Relaxed structures from a DFT study of the aqueous oxidation of the Si-Si bond of SiH2(OH)-SiH2PH2 (a cluster model of phosphorus-doped silicon) by peracetic acid; 3 further explicit waters, multistep oxidation

They can include metastable forms and fragments. Learned potentials proposed many of the starting structures.

The reactants' complex (2 C, 17 H, 7 O, 1 P and 2 Si atoms, singlet), relaxed in B3LYP-D4 in a continuum of water:
29
pbc="F F F"
O 1.495 -1.32 -0.494
Si 2.329 -0.216 -1.428
Si 1.452 1.945 -1.123
P 0.771 2.279 1.021
O -1.062 -1.813 -0.832
O -1.342 -0.898 -1.894
C -2.05 0.183 -1.493
C -2.425 1.028 -2.67
O -2.349 0.398 -0.336
O -0.038 -0.557 3.541
O 2.078 -1.388 2.07
O -2.257 -1.083 2.034
H -0.077 -1.645 -0.683
H 2.198 -0.683 -2.831
H 3.766 -0.235 -1.041
H 2.468 2.982 -1.451
H 0.271 2.173 -1.996
H 0.095 1.036 1.12
H 1.974 1.802 1.61
H 1.698 -1.332 0.494
H -3.46 0.77 -2.95
H -1.768 0.845 -3.53
H -2.395 2.084 -2.375
H -0.851 -0.745 3.006
H -0.145 -1.075 4.353
H 2.801 -0.768 2.252
H 1.319 -1.071 2.628
H -2.286 -2.034 1.85
H -2.208 -0.66 1.148

The products' complex (2 C, 17 H, 7 O, 1 P and 2 Si atoms, singlet), relaxed in B3LYP-D4 in a continuum of water:
29
pbc="F F F"
O -1.615 1.262 -1.119
Si -0.124 1.153 -1.81
Si 1.954 1.204 0.555
P 2.421 3.415 0.552
O 1.017 0.724 -0.713
O -0.443 -2.456 -0.768
C 0.515 -2.407 0.006
C 1.87 -2.949 -0.344
O 0.454 -1.863 1.202
O -1.766 -0.727 1.94
O -2.773 -1.102 -0.618
O -1.755 2.022 1.58
H -1.683 1.912 0.606
H 0.185 2.497 -2.338
H -0.122 0.117 -2.863
H 3.224 0.446 0.486
H 1.262 0.913 1.831
H 2.742 3.478 -0.831
H 1.065 3.81 0.387
H -2.38 -0.894 1.195
H 1.813 -3.587 -1.233
H 2.538 -2.096 -0.552
H 2.295 -3.502 0.506
H -2.117 0.413 -0.973
H -0.445 -1.43 1.424
H -1.988 -1.7 -0.71
H -3.479 -1.477 -1.165
H -1.669 0.255 1.94
H -0.995 2.569 1.831

An intermediate (2 C, 17 H, 7 O, 1 P and 2 Si atoms, singlet), relaxed in B3LYP-D4 in a continuum of water:
29
pbc="F F F"
O 0.378 -0.951 1.844
Si -0.782 -1.782 0.871
Si -0.22 -2.884 -1.155
P 2.004 -3.412 -1.135
O -0.83 -0.292 -0.251
O -1.087 0.97 0.47
C -1.654 1.923 -0.273
C -2.13 1.594 -1.649
O -1.731 3.028 0.256
O 1.816 1.064 1.277
O 0.521 3.191 1.97
O 1.503 0.743 -1.259
H 0.739 -1.496 2.558
H -0.551 -3.1 1.641
H -2.205 -1.576 1.274
H -0.451 -2.226 -2.474
H -0.932 -4.196 -1.2
H 2.035 -3.8 0.234
H 2.452 -2.086 -0.883
H 1.23 0.258 1.559
H -2.792 0.717 -1.623
H -1.267 1.33 -2.279
H -2.648 2.463 -2.069
H 1.812 1.016 0.256
H 1.001 4.012 1.776
H -0.303 3.233 1.434
H 1.317 1.919 1.544
H 2.112 0.086 -1.631
H 0.663 0.253 -1.083

A reactant or product on its own (7 H, 2 O, 1 P and 2 Si atoms, singlet), relaxed in B3LYP-D4 in a continuum of water:
12
pbc="F F F"
O -1.961 1.157 -0.756
Si -1.514 0.329 0.6
O -0.437 -0.859 0.261
Si 1.053 -1.189 -0.372
P 2.548 0.485 -0.124
H -2.509 0.712 -1.422
H -0.894 1.345 1.471
H -2.68 -0.328 1.226
H 1.572 -2.392 0.319
H 0.909 -1.466 -1.821
H 2.236 0.716 1.243
H 1.676 1.49 -0.626
